Relaxed structures: BaHfV2O8

In BaHfV2O8, every Hf atom was replaced by Zr or Sn. Each began in the structure of BaHfV2O8, and the atoms and the lattice relaxed within its symmetry.

BaHfV2O8 (P-3m1), relaxed in HSE06 (our DFT code):
{"group": "P-3m1", "cell": {"a": 5.613, "c": 7.316}, "sites": [["Ba", "1a", 0, 0, 0], ["Hf", "1b", 0, 0, 0.5], ["O", "2d", "1/3", "2/3", 0.0286], ["O", "6i", 0.1649, 0.3298, 0.3222], ["V", "2d", "1/3", "2/3", 0.2506]]}

BaHfV2O8 (P-3m1), relaxed in PBEsol+U (our DFT code):
{"group": "P-3m1", "cell": {"a": 5.612, "c": 7.211}, "sites": [["Ba", "1a", 0, 0, 0], ["Hf", "1b", 0, 0, 0.5], ["O", "2d", "1/3", "2/3", 0.0174], ["O", "6i", 0.1638, 0.3276, 0.3194], ["V", "2d", "1/3", "2/3", 0.2454]]}

BaHfV2O8 (P-3m1), relaxed in r2SCAN+rVV10 (our DFT code):
{"group": "P-3m1", "cell": {"a": 5.595, "c": 7.239}, "sites": [["Ba", "1a", 0, 0, 0], ["Hf", "1b", 0, 0, 0.5], ["O", "2d", "1/3", "2/3", 0.0185], ["O", "6i", 0.1643, 0.3286, 0.3202], ["V", "2d", "1/3", "2/3", 0.2455]]}

BaHfV2O8 (P-3m1), relaxed in HISS+SOC (our DFT code):
{"group": "P-3m1", "cell": {"a": 5.591, "c": 7.287}, "sites": [["Ba", "1a", 0, 0, 0], ["Hf", "1b", 0, 0, 0.5], ["O", "2d", "1/3", "2/3", 0.0294], ["O", "6i", 0.1651, 0.3303, 0.3219], ["V", "2d", "1/3", "2/3", 0.2504]]}

BaZrV2O8 (P-3m1), relaxed in PBEsol+U (our DFT code):
{"group": "P-3m1", "cell": {"a": 5.622, "c": 7.225}, "sites": [["Ba", "1a", 0, 0, 0], ["O", "2d", "1/3", "2/3", 0.0162], ["O", "6i", 0.1641, 0.3282, 0.3179], ["V", "2d", "1/3", "2/3", 0.2437], ["Zr", "1b", 0, 0, 0.5]]}

BaZrV2O8 (P-3m1), relaxed in BEEF-vdW (VASP):
{"group": "P-3m1", "cell": {"a": 5.708, "c": 7.398}, "sites": [["Ba", "1a", 0, 0, 0], ["O", "2d", "1/3", "2/3", 0.0248], ["O", "6i", 0.1647, 0.3294, 0.3215], ["V", "2d", "1/3", "2/3", 0.2492], ["Zr", "1b", 0, 0, 0.5]]}

BaZrV2O8 (P-3m1), relaxed in r2SCAN+rVV10 (our DFT code):
{"group": "P-3m1", "cell": {"a": 5.608, "c": 7.262}, "sites": [["Ba", "1a", 0, 0, 0], ["O", "2d", "1/3", "2/3", 0.0173], ["O", "6i", 0.1647, 0.3293, 0.3182], ["V", "2d", "1/3", "2/3", 0.2435], ["Zr", "1b", 0, 0, 0.5]]}

BaZrV2O8 (P-3m1), relaxed in HISS+SOC (our DFT code):
{"group": "P-3m1", "cell": {"a": 5.599, "c": 7.301}, "sites": [["Ba", "1a", 0, 0, 0], ["O", "2d", "1/3", "2/3", 0.0285], ["O", "6i", 0.1654, 0.3307, 0.3207], ["V", "2d", "1/3", "2/3", 0.249], ["Zr", "1b", 0, 0, 0.5]]}

BaSnV2O8 (P-3m1), relaxed in PBEsol+U (our DFT code):
{"group": "P-3m1", "cell": {"a": 5.58, "c": 7.228}, "sites": [["Ba", "1a", 0, 0, 0], ["O", "2d", "1/3", "2/3", 0.023], ["O", "6i", 0.1622, 0.3243, 0.3203], ["Sn", "1b", 0, 0, 0.5], ["V", "2d", "1/3", "2/3", 0.2504]]}

BaSnV2O8 (P-3m1), relaxed in BEEF-vdW (VASP):
{"group": "P-3m1", "cell": {"a": 5.667, "c": 7.4}, "sites": [["Ba", "1a", 0, 0, 0], ["O", "2d", "1/3", "2/3", 0.0306], ["O", "6i", 0.1628, 0.3255, 0.3229], ["Sn", "1b", 0, 0, 0.5], ["V", "2d", "1/3", "2/3", 0.2549]]}

BaSnV2O8 (P-3m1), relaxed in r2SCAN+rVV10 (our DFT code):
{"group": "P-3m1", "cell": {"a": 5.56, "c": 7.237}, "sites": [["Ba", "1a", 0, 0, 0], ["O", "2d", "1/3", "2/3", 0.0239], ["O", "6i", 0.1627, 0.3253, 0.3222], ["Sn", "1b", 0, 0, 0.5], ["V", "2d", "1/3", "2/3", 0.2509]]}

BaSnV2O8 (P-3m1), relaxed in HISS+SOC (our DFT code):
{"group": "P-3m1", "cell": {"a": 5.546, "c": 7.257}, "sites": [["Ba", "1a", 0, 0, 0], ["O", "2d", "1/3", "2/3", 0.0344], ["O", "6i", 0.1634, 0.3269, 0.3254], ["Sn", "1b", 0, 0, 0.5], ["V", "2d", "1/3", "2/3", 0.2563]]}
